Relaxed surfaces of Li11S16Sb3TaCs (P21)

Miller indices refer to the conventional cell with roughly a = 7.9 Å, b = 6.4 Å, c = 29.7 Å, beta = 94.0°. A slab's termination, or an adsorbate's site, needn't be the most stable one. Unless it was free, the lattice is the bulk crystal's, which may come from another functional.

A (211) slab (8 Cs, 88 Li, 128 S, 24 Sb and 8 Ta atoms), relaxed in r2SCAN+rVV10 with the first 125 atoms held:
256
Lattice="15.0483 0 0 4.3616 30.0444 0 0 0 31.4541" pbc="T T F"
S 13.866 12.264 12.392
Li 8.103 6.379 12.534
S 10.525 13.595 12.452
Sb 5.994 26.093 12.471
Li 13.479 26.189 12.521
Li 15.655 6.405 12.594
S 6.577 17.791 12.873
S 14.016 17.838 13.17
S 7.421 8.572 13.328
S 10.115 19.192 13.313
Sb 10.758 21.431 13.341
S 5.313 28.189 13.259
S 12.792 28.376 13.323
Li 12.894 1.741 13.438
S 15.017 8.601 13.432
S 17.524 19.041 13.395
Li 3.246 21.347 13.391
S 16.587 29.444 13.415
Li 5.401 1.732 13.49
Li 15.899 12.532 13.49
Li 6.961 22.426 13.509
S 9.127 29.424 13.518
Sb 1.633 2.769 13.633
S 3.621 9.645 13.583
S 11.187 10.034 13.589
Li 4.364 11.969 13.584
Ta 11.933 12.196 13.56
Li 14.566 22.378 13.63
Li 9.114 2.872 13.681
Cs 3.928 16.156 14.238
Cs 7.885 14.672 14.301
S 6.34 24.654 14.29
S 0.952 4.864 14.422
Li 12.059 18.412 14.381
S 13.932 24.619 14.393
S 8.433 5.05 14.494
Li 18.274 28.013 14.537
Sb 10.796 28.125 14.531
S 12.225 6.135 14.573
Li 12.84 8.508 14.578
Ta 15.617 18.705 14.559
Li 8.017 18.92 14.609
S 17.585 25.69 14.557
S 10.115 25.886 14.569
S 4.766 6.101 14.678
Li 5.393 8.46 14.701
Li 7.004 29.159 14.688
Li 14.562 29.151 14.739
Sb 1.643 9.46 14.84
Li 9.116 9.54 14.814
S 14.927 20.716 15.403
S 1.974 1.33 15.453
S 7.33 21.094 15.479
S 11.116 22.151 15.549
S 9.563 1.309 15.555
S 16.086 11.567 15.627
Li 4.317 24.513 15.636
Li 11.804 24.486 15.581
S 13.228 2.365 15.726
S 5.752 2.561 15.733
Li 13.909 4.695 15.697
Sb 6.432 4.8 15.695
S 8.414 11.691 15.704
S 12.305 12.934 15.696
S 3.646 22.179 15.664
Li 2.652 5.806 15.846
S 5.073 13.021 15.764
Sb 15.591 25.519 15.784
Li 8.028 25.616 15.833
Li 10.204 5.832 15.906
S 16.174 17.217 16.185
S 8.565 17.264 16.482
S 1.969 7.998 16.64
S 4.664 18.618 16.625
S 14.91 27.616 16.571
S 7.341 27.802 16.635
Li 7.443 1.167 16.75
S 9.566 8.028 16.744
S 12.072 18.467 16.707
Li 12.843 20.773 16.703
Sb 5.307 20.857 16.653
S 11.136 28.871 16.728
Li 14.998 1.158 16.802
Li 10.448 11.958 16.803
Li 16.558 21.852 16.821
S 18.724 28.85 16.83
Sb 11.23 2.195 16.945
S 13.218 9.071 16.895
S 5.736 9.46 16.901
Li 13.961 11.395 16.896
Ta 6.482 11.622 16.873
Li 9.115 21.805 16.942
Li 3.663 2.298 16.993
Cs 13.525 15.582 17.55
Cs 2.433 14.099 17.613
S 15.937 24.08 17.602
S 10.549 4.29 17.734
Li 6.608 17.838 17.693
S 8.48 24.045 17.705
S 2.982 4.476 17.806
Li 12.823 27.439 17.849
Sb 5.344 27.551 17.843
S 6.774 5.562 17.886
Li 7.389 7.934 17.89
Ta 10.166 18.131 17.871
Li 17.614 18.346 17.921
S 12.134 25.116 17.869
S 4.664 25.312 17.881
S 14.363 5.527 17.99
Li 14.99 7.886 18.013
Li 16.601 28.586 18.001
Li 3.664 8.966 18.126
Li 9.111 28.577 18.051
Sb 11.24 8.886 18.152
S 9.475 20.142 18.715
S 11.571 0.756 18.765
S 16.927 20.52 18.791
S 4.111 0.736 18.867
S 10.634 10.993 18.939
S 5.664 21.577 18.861
Li 6.353 23.913 18.893
Li 13.914 23.939 18.948
Li 8.458 4.121 19.009
Sb 0.98 4.227 19.007
S 13.243 21.605 18.976
S 4.019 12.528 8.825
S 18.058 22.369 8.77
S 5.003 2.956 8.894
S 8.798 3.507 8.891
S 15.576 13.53 8.984
Li 3.787 10.2 9.073
S 14.488 23.609 9.083
Li 4.259 5.329 9.673
Li 8.735 5.739 9.679
S 7.515 19.441 9.721
S 15.363 19.851 9.834
Li 17.686 26.496 9.813
S 17.853 28.906 9.774
Sb 16.043 22.115 9.85
Ta 2.115 12.447 10.055
S 4.18 18.041 10.15
Sb 6.884 3.375 10.206
S 8.798 10.114 10.191
S 1.612 10.2 10.172
S 14.331 29.987 10.222
Li 10.265 2.283 10.343
S 5.177 8.721 10.278
Li 3.444 2.142 10.388
Li 12.642 23.496 10.514
S 1.442 0.888 10.57
Li 0.695 4.615 10.572
Cs 9.315 16.967 10.831
Li 7.63 21.527 10.787
S 6.452 5.594 10.9
Li 4.846 13.206 10.886
Cs 13.67 15.332 10.866
Li 17.334 19.157 10.944
Li 3.903 22.841 10.882
S 2.438 6.118 10.959
S 13.797 5.917 11.08
S 15.488 26.439 11.071
S 7.827 26.474 11.122
Ta 5.822 19.133 11.183
S 4.228 25.224 11.186
Sb 16.017 28.712 11.195
S 10.184 6.636 11.348
S 11.677 25.381 11.321
Sb 6.834 9.851 11.42
Li 2.951 8.441 11.45
Li 4.259 29.343 11.481
Li 12.357 29.741 11.452
Li 14.748 10.122 11.572
Li 8.955 12.019 11.628
S 15.271 2.103 11.696
Li 14.014 19.744 11.711
Li 9.974 8.911 11.872
Li 7.506 28.704 11.866
S 7.309 1.955 12.041
S 5.388 21.294 11.992
S 2.717 13.356 12.15
S 12.738 21.682 12.111
S 6.486 12.08 12.206
S 16.591 22.621 12.173
Li 9.585 25.212 12.231
S 9.074 22.723 12.331
S 11.282 3.14 12.356
Li 4.146 5.403 12.446
Sb 11.932 5.407 12.355
Li 17.021 25 12.355
S 3.684 2.978 12.534
S 0.397 1.922 19.001
S 3.162 11.161 18.953
S 14.631 12.322 19.022
S 6.797 12.421 18.988
S 7.797 1.785 19.067
Sb 10.135 24.965 19.111
Li 12.338 5.332 19.227
Li 17.572 25.1 19.201
Li 4.758 5.185 19.302
S 10.682 16.652 19.514
Li 8.34 10.733 19.568
S 3.169 16.735 19.646
Li 7.246 20.082 19.834
Li 11.059 21.56 19.837
Li 2.087 0.547 20.023
Li 13.343 1.832 20.036
S 11.59 7.511 20.012
S 7.972 8.514 20.04
Ta 16.205 10.987 20.049
S 6.886 17.78 20.002
Sb 14.944 20.364 20.043
S 9.31 26.978 19.99
S 16.935 27.311 19.97
Li 9.405 0.346 20.134
S 4.307 7.43 20.111
S 14.605 18.036 20.113
S 13.264 28.106 20.1
S 5.658 28.267 20.052
S 15.501 8.793 20.154
Sb 5.778 1.564 20.339
Li 12.349 17.982 20.426
Li 3.628 21.283 20.365
Li 4.878 11.492 20.489
S 10.703 23.599 20.929
Li 2.022 7.174 20.979
Ta 4.83 17.485 21.041
S 18.262 23.625 21.042
S 4.966 3.608 21.092
Li 16.981 18.289 21.11
Li 11.117 28.17 21.08
S 12.756 3.885 21.189
S 1.173 4.887 21.189
Li 9.424 7.083 21.157
Cs 8.048 14.875 21.222
S 6.887 23.925 21.217
S 14.364 24.686 21.221
Li 6.83 26.39 21.233
Sb 14.976 26.953 21.348
Li 18.853 27.245 21.293
Sb 6.068 8.286 21.449
Sb 10.605 3.125 21.455
S 8.915 4.724 21.482
Cs 12.921 10.46 21.765
Li 16.093 23.235 21.928
S 4.014 19.397 21.957
S 6.061 0.14 22.107
S 16.352 11.705 22.131
S 15.277 20.991 22.214
Li 8.872 23.904 22.261
S 10.268 1.107 22.377
Li 6.622 4.518 22.417
S 5.613 10.315 22.405
S 5.141 15.947 22.608
Sb 4.933 24.069 22.684
S 7.005 6.778 22.974
S 5.081 26.418 23.048

A (211) slab (8 Cs, 88 Li, 128 S, 24 Sb and 8 Ta atoms), relaxed in r2SCAN+rVV10 with the first 125 atoms held:
256
Lattice="15.0483 0 0 4.3616 30.0444 0 0 0 31.4541" pbc="T T F"
S 13.866 12.264 12.392
Li 8.103 6.379 12.534
S 10.525 13.595 12.452
Sb 5.994 26.093 12.471
Li 13.479 26.189 12.521
Li 15.655 6.405 12.594
S 6.577 17.791 12.873
S 14.016 17.838 13.17
S 7.421 8.572 13.328
S 10.115 19.192 13.313
Sb 10.758 21.431 13.341
S 5.313 28.189 13.259
S 12.792 28.376 13.323
Li 12.894 1.741 13.438
S 15.017 8.601 13.432
S 17.524 19.041 13.395
Li 3.246 21.347 13.391
S 16.587 29.444 13.415
Li 5.401 1.732 13.49
Li 15.899 12.532 13.49
Li 6.961 22.426 13.509
S 9.127 29.424 13.518
Sb 1.633 2.769 13.633
S 3.621 9.645 13.583
S 11.187 10.034 13.589
Li 4.364 11.969 13.584
Ta 11.933 12.196 13.56
Li 14.566 22.378 13.63
Li 9.114 2.872 13.681
Cs 3.928 16.156 14.238
Cs 7.885 14.672 14.301
S 6.34 24.654 14.29
S 0.952 4.864 14.422
Li 12.059 18.412 14.381
S 13.932 24.619 14.393
S 8.433 5.05 14.494
Li 18.274 28.013 14.537
Sb 10.796 28.125 14.531
S 12.225 6.135 14.573
Li 12.84 8.508 14.578
Ta 15.617 18.705 14.559
Li 8.017 18.92 14.609
S 17.585 25.69 14.557
S 10.115 25.886 14.569
S 4.766 6.101 14.678
Li 5.393 8.46 14.701
Li 7.004 29.159 14.688
Li 14.562 29.151 14.739
Sb 1.643 9.46 14.84
Li 9.116 9.54 14.814
S 14.927 20.716 15.403
S 1.974 1.33 15.453
S 7.33 21.094 15.479
S 11.116 22.151 15.549
S 9.563 1.309 15.555
S 16.086 11.567 15.627
Li 4.317 24.513 15.636
Li 11.804 24.486 15.581
S 13.228 2.365 15.726
S 5.752 2.561 15.733
Li 13.909 4.695 15.697
Sb 6.432 4.8 15.695
S 8.414 11.691 15.704
S 12.305 12.934 15.696
S 3.646 22.179 15.664
Li 2.652 5.806 15.846
S 5.073 13.021 15.764
Sb 15.591 25.519 15.784
Li 8.028 25.616 15.833
Li 10.204 5.832 15.906
S 16.174 17.217 16.185
S 8.565 17.264 16.482
S 1.969 7.998 16.64
S 4.664 18.618 16.625
S 14.91 27.616 16.571
S 7.341 27.802 16.635
Li 7.443 1.167 16.75
S 9.566 8.028 16.744
S 12.072 18.467 16.707
Li 12.843 20.773 16.703
Sb 5.307 20.857 16.653
S 11.136 28.871 16.728
Li 14.998 1.158 16.802
Li 10.448 11.958 16.803
Li 16.558 21.852 16.821
S 18.724 28.85 16.83
Sb 11.23 2.195 16.945
S 13.218 9.071 16.895
S 5.736 9.46 16.901
Li 13.961 11.395 16.896
Ta 6.482 11.622 16.873
Li 9.115 21.805 16.942
Li 3.663 2.298 16.993
Cs 13.525 15.582 17.55
Cs 2.433 14.099 17.613
S 15.937 24.08 17.602
S 10.549 4.29 17.734
Li 6.608 17.838 17.693
S 8.48 24.045 17.705
S 2.982 4.476 17.806
Li 12.823 27.439 17.849
Sb 5.344 27.551 17.843
S 6.774 5.562 17.886
Li 7.389 7.934 17.89
Ta 10.166 18.131 17.871
Li 17.614 18.346 17.921
S 12.134 25.116 17.869
S 4.664 25.312 17.881
S 14.363 5.527 17.99
Li 14.99 7.886 18.013
Li 16.601 28.586 18.001
Li 3.664 8.966 18.126
Li 9.111 28.577 18.051
Sb 11.24 8.886 18.152
S 9.475 20.142 18.715
S 11.571 0.756 18.765
S 16.927 20.52 18.791
S 4.111 0.736 18.867
S 10.634 10.993 18.939
S 5.664 21.577 18.861
Li 6.353 23.913 18.893
Li 13.914 23.939 18.948
Li 8.458 4.121 19.009
Sb 0.98 4.227 19.007
S 13.243 21.605 18.976
S 4.019 12.528 8.825
S 18.013 22.479 8.761
S 5 2.954 8.893
S 8.794 3.501 8.893
S 15.574 13.526 8.984
Li 3.787 10.2 9.072
S 14.421 23.624 9.13
Li 4.259 5.322 9.675
Li 8.731 5.729 9.684
S 7.509 19.441 9.718
S 15.371 19.883 9.827
Li 17.682 26.479 9.805
S 17.856 28.892 9.773
Sb 16.021 22.155 9.862
Ta 2.115 12.446 10.056
Sb 6.881 3.366 10.208
S 8.799 10.117 10.191
S 1.614 10.198 10.173
S 4.173 18.047 10.152
S 14.334 29.976 10.221
S 5.18 8.722 10.276
Li 3.438 2.138 10.382
Li 10.252 2.274 10.353
S 1.421 0.91 10.558
Li 0.691 4.612 10.575
Li 12.594 23.569 10.589
Cs 9.314 16.971 10.828
Li 7.626 21.529 10.781
S 6.451 5.584 10.907
Li 4.846 13.206 10.886
Cs 13.671 15.329 10.868
Li 17.331 19.173 10.947
Li 3.9 22.845 10.878
S 2.437 6.115 10.958
S 13.795 5.919 11.08
S 15.493 26.432 11.08
S 7.829 26.461 11.124
Ta 5.819 19.133 11.184
S 4.229 25.223 11.185
Sb 16.021 28.706 11.195
S 10.183 6.636 11.347
S 11.637 25.519 11.288
Li 2.954 8.438 11.449
Sb 6.836 9.851 11.42
Li 12.343 29.704 11.427
Li 4.265 29.343 11.474
Li 14.749 10.121 11.572
Li 8.955 12.02 11.63
S 15.257 2.113 11.702
Li 14.011 19.751 11.702
Li 9.982 8.912 11.865
Li 7.526 28.688 11.866
S 7.312 1.936 12.034
S 5.384 21.295 11.988
S 2.716 13.356 12.15
S 12.732 21.694 12.107
S 6.485 12.08 12.206
S 16.587 22.629 12.184
Li 9.582 25.198 12.236
S 9.075 22.72 12.326
S 11.28 3.141 12.357
Li 4.142 5.395 12.448
Sb 11.931 5.407 12.355
Li 17.032 25.006 12.357
S 3.682 2.97 12.53
S 0.398 1.922 19.002
S 3.161 11.161 18.956
S 14.631 12.32 19.026
S 6.798 12.421 18.988
S 7.797 1.785 19.068
Sb 10.136 24.965 19.111
Li 12.336 5.331 19.225
Li 17.567 25.105 19.202
Li 4.758 5.184 19.302
S 10.682 16.652 19.514
Li 8.34 10.732 19.572
S 3.169 16.736 19.649
Li 7.245 20.082 19.835
Li 11.059 21.562 19.835
Li 2.087 0.545 20.022
Li 13.343 1.83 20.037
S 11.593 7.512 20.011
S 7.973 8.512 20.04
S 6.887 17.778 20.003
Sb 14.943 20.364 20.042
S 9.309 26.977 19.99
S 16.934 27.317 19.975
Li 9.405 0.343 20.133
S 4.309 7.432 20.114
Ta 16.204 10.986 20.052
S 14.606 18.035 20.112
S 13.264 28.104 20.098
S 5.659 28.266 20.052
S 15.501 8.792 20.157
Sb 5.779 1.564 20.339
Li 12.349 17.983 20.425
Li 3.628 21.287 20.366
Li 4.883 11.489 20.487
S 10.705 23.598 20.929
Li 2.025 7.17 20.98
Ta 4.831 17.485 21.042
S 18.261 23.629 21.049
S 4.968 3.608 21.093
Li 16.982 18.298 21.112
Li 11.119 28.171 21.078
S 12.756 3.885 21.186
S 1.172 4.888 21.189
Li 9.427 7.083 21.155
Cs 8.05 14.873 21.222
S 6.887 23.922 21.217
S 14.371 24.685 21.216
Li 6.843 26.39 21.226
Li 18.851 27.248 21.296
Sb 14.975 26.956 21.355
Sb 10.605 3.124 21.454
S 8.917 4.725 21.481
Sb 6.072 8.285 21.452
Cs 12.915 10.457 21.765
Li 16.091 23.235 21.931
S 4.02 19.399 21.957
S 6.06 0.14 22.107
S 16.352 11.703 22.135
S 15.286 20.985 22.213
Li 8.872 23.89 22.26
S 10.268 1.106 22.376
Li 6.624 4.517 22.419
S 5.619 10.316 22.405
S 5.141 15.947 22.61
Sb 4.935 24.074 22.684
S 7.004 6.777 22.979
S 5.092 26.422 23.046

A (11-2) slab (6 Cs, 66 Li, 96 S, 18 Sb and 6 Ta atoms), relaxed in r2SCAN+rVV10 with the first 76 atoms held:
192
Lattice="10.1686 0 0 0.4886 30.8389 0 0 0 30.5504" pbc="T T F"
Li 9.607 9.806 12.423
S 0.99 2.828 12.498
S 9.113 12.187 12.471
Li 1.206 12.705 12.638
S 2.486 6.35 12.699
S 2.079 18.043 12.81
Li 9.072 21.775 12.772
S 5.904 13.72 13.009
Li 0.466 25.48 12.965
S 4.014 9.887 13.081
Sb 1.984 29.058 13.196
Li 3.94 19.663 13.333
S 3.452 22.055 13.35
Li 2.996 1.848 13.421
S 5.096 25.552 13.594
Li 4.523 5.373 13.734
Li 5.573 23.151 13.713
S 6.56 29.084 13.833
Sb 7.064 26.799 13.855
S 7.571 1.95 13.99
Li 6.117 9.131 13.974
S 8.476 19.771 14.014
Ta 7.674 12.8 14.101
Li 8.567 30.408 14.086
S 10.143 23.452 14.208
Li 9.612 3.32 14.338
S 9.111 5.69 14.303
S 1.48 27.121 14.408
Li 1.03 6.829 14.598
S 0.577 9.222 14.562
S 2.978 30.631 14.622
S 2.133 12.726 14.8
Sb 2.567 10.438 14.85
Cs 3.954 15.72 14.944
S 4.021 3.35 14.979
Sb 1.939 22.527 15.085
S 5.651 7.054 15.17
S 7.101 10.934 15.293
Li 3.483 26.133 15.33
S 8.679 14.337 15.469
Cs 10.284 17.396 15.507
S 5.16 18.916 15.455
Ta 7.075 20.139 15.747
Li 5.017 29.661 15.651
Li 6.11 2.556 15.846
S 6.585 22.373 15.813
S 8.064 26.242 15.901
Li 8.521 23.846 16.004
Sb 7.627 6.16 16.06
S 1.449 20.558 16.23
S 9.595 29.98 16.209
Li 9.069 9.826 16.261
Li 10.106 27.607 16.255
Li 1.026 0.277 16.51
S 0.565 2.667 16.452
S 2.954 24.08 16.528
Li 0.551 13.307 16.621
Sb 2.542 3.9 16.716
S 2.038 6.185 16.696
S 3.543 9.854 16.897
Li 3.675 20.129 16.852
S 4.504 27.641 16.887
Li 4.053 7.48 16.954
S 5.652 0.508 17.085
Li 5.573 11.2 17.198
S 5.079 13.58 17.246
S 7.125 4.222 17.273
Li 7.341 14.099 17.414
S 8.621 7.744 17.475
Li 5.038 23.169 17.548
S 8.214 19.437 17.585
Li 6.601 26.874 17.741
S 1.871 15.114 17.784
S 10.149 11.281 17.856
Sb 8.119 30.452 17.971
Li 10.075 21.057 18.108
S 2.559 11.084 7.61
S 7.854 8.874 8.298
S 7.251 20.93 8.446
Sb 7.116 27.017 8.389
Sb 0.898 25.559 8.773
Cs 9.454 12.256 8.949
S 0.574 27.881 8.944
Li 9.563 30.251 8.865
S 0.905 0.65 9.036
S 8.659 24.949 8.993
S 1.971 18.32 9.14
Li 8.87 19.431 9.231
Li 3.822 24.19 9.431
S 2.794 4.39 9.488
Li 9.779 8.026 9.504
S 3.75 21.868 9.471
Li 2.248 29.436 9.506
S 5.26 26.034 9.56
Li 2.684 1.905 9.732
Ta 3.001 10.745 9.703
Li 8.618 22.487 9.739
S 7.416 28.982 9.741
S 4.192 8.326 9.761
Li 7.961 4.234 9.936
Sb 6.387 9.236 10.019
S 5.482 11.423 10.019
S 7.979 1.911 10.179
Sb 5.787 21.11 10.247
Cs 4.171 16.06 10.423
S 9.591 5.83 10.528
S 1.094 9.589 10.5
Li 4.234 5.915 10.612
S 2.616 12.804 10.705
S 9.091 17.512 10.745
Li 6.929 24.882 10.832
S 10.346 20.97 10.855
S 1.861 24.875 10.95
Li 9.307 28.088 10.914
Li 10.127 1.146 11.048
Ta 0.856 18.716 10.994
Li 2.157 22.376 11.245
Sb 1.394 4.775 11.272
S 5.446 19.142 11.447
S 3.467 28.622 11.45
Li 3.827 26.292 11.544
Li 5.753 29.577 11.517
S 4.518 1.164 11.652
S 6.934 22.65 11.697
S 6.092 4.746 11.763
Li 2.673 8.46 11.78
Sb 6.5 2.37 11.917
S 7.439 8.583 12.024
S 8.485 26.133 12.141
Li 4.473 12.088 12.202
Li 7.611 18.611 12.187
Li 7.955 6.206 12.301
S 10.146 29.905 12.359
Li 9.156 3.229 18.296
S 9.524 23.504 18.281
S 0.991 26.715 18.332
Li 1.603 24.285 18.522
Sb 2.875 28.079 18.464
S 3.557 3.34 18.746
Li 5.403 4.948 18.723
Li 0.476 6.529 18.677
Li 3.948 0.894 18.82
Li 2.229 10.669 18.824
S 2.32 30.311 18.772
S 5.35 7.329 18.936
S 4.449 21.157 18.851
Ta 3.648 14.614 19.083
S 6.033 24.89 19.077
S 5.065 16.425 19.25
S 7.596 28.529 19.249
Li 5.937 12.801 19.369
S 8.486 1.174 19.482
Li 7.461 8.175 19.538
S 6.906 10.549 19.499
S 8.058 13.977 19.742
Sb 8.896 11.803 19.756
Cs 10.061 16.743 19.922
S 3.693 12.285 20.026
Sb 8.072 24.161 20.039
Li 9.726 27.693 20.004
S 10.084 4.563 20.087
S 1.906 8.001 20.106
S 0.973 20.162 20.063
Ta 2.938 21.216 20.534
Li 6.452 2.062 20.567
Li 2.013 3.27 20.638
Cs 6.725 19.27 20.573
Li 4.345 24.754 20.729
S 3.796 27.38 20.666
Li 5.739 29.175 20.737
S 6.31 4.54 20.921
Sb 4.06 7.469 20.887
S 2.314 23.484 20.946
S 4.696 0.586 21.037
Li 3.723 17.079 21.045
Li 10.243 22.196 20.955
Li 5.095 10.768 21.158
S 2.539 15.152 21.189
S 8.931 25.904 21.347
Li 2.395 30.254 21.259
Li 1.919 12.92 21.409
S 7.912 22.379 21.476
S 8.471 7.658 21.611
Li 0.322 8.927 21.649
Li 1.106 25.574 21.564
S 10.152 11.356 21.659
S 2.126 27.819 21.816
S 2.929 1.377 21.889
S 4.659 5.2 21.941
Sb 8.692 5.35 21.914
S 3.818 20.067 22.209
S 4.61 8.934 22.542

A (210) slab (8 Cs, 88 Li, 128 S, 24 Sb and 8 Ta atoms), relaxed in r2SCAN+rVV10 with the first 94 atoms held:
256
Lattice="15.0483 0 0 -1.0897 29.6561 0 0 0 29.8688" pbc="T T F"
S 11.571 1 12.542
Li 4.752 5.525 12.489
S 4.111 0.992 12.646
S 7.777 2.059 12.698
S 0.301 2.255 12.683
Li 4.996 11.713 12.696
Ta 1.031 11.387 12.803
Li 8.51 11.164 12.852
Li 1.157 17.656 12.924
S 11.566 7.759 12.977
Cs 8.073 15.398 13.034
S 4.115 7.801 13.076
S 7.767 8.854 13.11
S 0.284 9.242 13.073
Ta 4.714 17.967 13.068
Li 12.163 18.186 13.094
Cs 12.03 13.931 13.262
Li 0.902 23.826 13.438
Li 8.462 23.859 13.49
Sb 4.688 24.875 13.524
Li 12.174 24.977 13.563
S 4.024 20.06 13.683
S 11.476 20.443 13.716
S 0.213 21.502 13.667
Li 1.992 0.983 13.849
S 7.791 21.542 13.779
Li 9.547 0.98 13.902
Sb 5.778 2.027 13.928
Li 13.26 2.135 13.964
S 4.007 27.047 14.073
S 11.486 27.239 14.115
S 0.233 28.311 14.088
Li 1.937 7.835 14.226
S 7.822 28.302 14.192
Li 13.261 8.887 14.346
Li 9.539 7.802 14.354
Sb 5.789 8.811 14.38
S 5.098 4.197 14.478
S 12.579 4.39 14.528
S 1.322 5.478 14.487
S 8.912 5.455 14.594
S 1.402 12.359 14.843
S 5.183 10.993 14.927
S 9.219 12.453 14.901
S 5.271 16.67 14.85
Sb 9.453 20.339 14.909
S 12.56 11.124 14.99
Li 1.94 20.261 14.968
Li 5.655 21.347 14.965
S 12.71 16.749 15.141
S 8.809 18.111 15.131
Li 13.26 21.313 15.09
S 1.17 17.97 15.23
Sb 9.49 27.124 15.344
Li 1.92 27.014 15.363
Li 5.698 28.17 15.385
Li 13.256 28.167 15.436
S 5.034 23.648 15.492
S 12.626 23.625 15.598
S 1.231 24.708 15.642
S 8.809 24.904 15.632
Sb 10.577 4.276 15.75
Li 3.007 4.171 15.764
Li 6.797 5.292 15.788
Li 14.349 5.324 15.845
S 6.119 0.8 15.897
S 13.708 0.791 16.001
S 9.898 2.055 16.039
S 2.326 1.859 16.054
Li 14.593 11.513 16.051
Li 3.059 10.964 16.208
Ta 10.628 11.187 16.159
S 6.115 7.559 16.332
Li 10.754 17.456 16.28
S 13.712 7.6 16.432
S 9.881 9.042 16.429
Cs 2.622 15.198 16.389
Ta 14.311 17.767 16.424
Li 6.711 17.985 16.449
S 2.316 8.654 16.466
Cs 6.579 13.73 16.618
Li 10.499 23.626 16.794
Li 3.011 23.659 16.845
Sb -0.763 24.675 16.88
Li 6.722 24.776 16.919
S 13.621 19.859 17.038
S 9.81 21.301 17.023
S 6.025 20.243 17.071
S 2.34 21.342 17.134
Li 11.589 0.783 17.204
Li 4.095 0.78 17.257
Sb 0.327 1.827 17.284
Li 7.808 1.934 17.319
S 13.604 26.846 17.428
Li 3.161 2.519 7.805
S 7.862 11.159 7.91
S 11.692 18.151 8.224
S 4.453 12.264 8.303
S 4.37 24.958 8.512
Sb 6.171 26.434 8.536
S 11.665 24.863 8.681
S 8.383 16.8 8.839
S 5.464 20.348 8.822
S 5.228 2.849 8.899
Sb 5.41 5.253 8.907
Li 0.353 22.516 9.045
S 0.201 24.84 8.962
Li 13.478 26.391 8.958
S 1.486 1.79 9.101
S 7.867 24.394 9.126
S 12.959 2.063 9.181
Li 7.543 21.769 9.197
Li 14.853 3.53 9.269
Ta 6.089 11.12 9.265
S 9.233 1.571 9.351
Li 7.208 18.804 9.407
Li 0.496 29.15 9.392
Cs 5.342 15.261 9.538
Cs 13.735 15.842 9.492
S 5.434 8.928 9.588
S 9.266 8.04 9.707
S 13.019 8.921 9.695
Ta 10.089 17.983 9.729
S 3.08 5.766 9.804
Li 2.337 25.414 9.792
Li 9.049 5.702 9.898
Li 8.919 11.775 9.892
Li 7.882 28.952 9.864
Sb 9.907 25.144 10.141
S 9.216 20.136 10.192
S 1.818 20.861 10.235
Li 13.389 24.037 10.244
Li 3.805 19.308 10.277
S 13.291 21.63 10.275
Li 7.177 2.433 10.359
Li 5.215 23.801 10.408
S 5.805 27.942 10.409
Li 14.716 1.15 10.539
Li 3.419 2.041 10.495
Sb 11.111 2.244 10.565
S 5.618 21.432 10.632
S 13.418 28.336 10.611
S 1.92 27.675 10.71
Li 13.14 11.032 10.837
S 9.471 27.358 10.777
S 6.758 5.418 10.909
Li 7.135 7.969 10.948
Sb 11.045 8.851 10.928
S 14.5 5.511 10.98
Li 3.668 9.153 11.098
S 10.573 4.462 11.193
S 6.862 12.247 11.229
S 3.095 4.345 11.316
Li 14.247 7.909 11.428
S 10.667 11.139 11.435
Li 11.009 21.426 11.415
S 10.902 16.796 11.535
Sb -0.127 20.55 11.541
S 2.938 11.375 11.608
S -0.397 12.656 11.57
S 3.116 17.104 11.685
S 6.501 18.06 11.711
S 14.291 18.326 11.779
Li 7.419 20.274 11.837
Li 3.461 21.639 11.885
S 10.417 23.84 12.04
Sb -0.007 27.289 11.997
Li 3.885 28.293 11.979
Li 11.257 28.387 11.98
S 3.016 23.983 12.134
Li 7.369 27.058 12.101
S 6.605 24.744 12.211
S -0.784 25.108 12.318
Li 12.278 5.488 12.43
Sb 0.901 4.464 12.453
Li 8.551 4.302 12.562
S 9.841 28.116 17.413
S 2.38 28.157 17.411
S 6.047 27.062 17.529
Li 11.502 7.591 17.627
Li 4.125 7.675 17.657
Sb 0.333 8.605 17.747
S 14.569 3.958 17.831
S 10.969 5.233 17.821
Li 7.835 8.791 17.768
S 7.184 4.237 17.923
S 3.459 5.285 17.914
S 11.009 12.149 18.173
S 3.634 12.091 18.267
S -0.223 16.521 18.253
S 7.437 16.534 18.347
Li 11.451 20.106 18.28
Sb 4.039 20.281 18.344
Li 7.876 21.124 18.344
S -0.391 10.731 18.364
S 7.197 11.006 18.426
Li 0.245 21.093 18.393
S 11.028 17.769 18.607
Li 0.334 28.053 18.623
Sb 4.013 27.077 18.722
S 3.675 18.017 18.804
S -0.323 23.431 18.838
Li 11.162 26.585 18.886
Li 7.816 28.015 18.93
Li 1.255 5.092 18.976
S 11.027 24.205 19.003
S 3.232 24.859 18.989
Sb 5.17 4.138 19.112
Li 12.263 3.573 19.243
S 7.304 23.423 19.194
S 0.796 0.638 19.256
Li 8.948 5.216 19.339
S 8.417 0.735 19.358
S 4.51 1.899 19.439
Li 1.335 18.027 19.357
S 12.178 1.159 19.483
Li 12.215 10.233 19.458
Ta 5.167 10.889 19.478
Li 6.014 18.06 19.544
S 0.877 7.384 19.686
Li 9.154 11.304 19.654
Ta 8.974 17.584 19.684
S 8.539 7.564 19.787
S 4.476 8.671 19.798
Li 5.027 23.625 19.79
S 12.256 7.799 19.871
Cs 12.14 14.855 20.018
Li 12.696 22.937 19.978
Li 1.09 24.919 20.086
Li 6.282 0.476 20.33
Li 3.262 6.544 20.279
S 7.922 19.538 20.305
Li 12.751 29.377 20.305
S 4.289 21.403 20.378
Li 2.331 2.11 20.461
S 0.319 19.851 20.474
Sb 9.173 24.406 20.539
S 9.126 26.773 20.545
Li 6.348 7.4 20.643
S 11.82 20.84 20.604
Li 13.968 6.46 20.701
Sb 13.206 18.984 20.726
Li 6.669 21.486 20.696
Sb 10.186 1.532 20.806
S 0.095 27.027 20.805
S 4.161 28.031 20.796
S 10.322 3.894 20.872
S 5.246 5.237 21.143
S 13.16 27.058 21.074
S 1.757 4.354 21.222
Cs 1.82 10.714 21.153
Sb 10.336 8.17 21.322
S 10.588 10.545 21.326
S 14.79 4.247 21.388
S 9.352 16.329 21.444
S 5.239 11.792 21.477
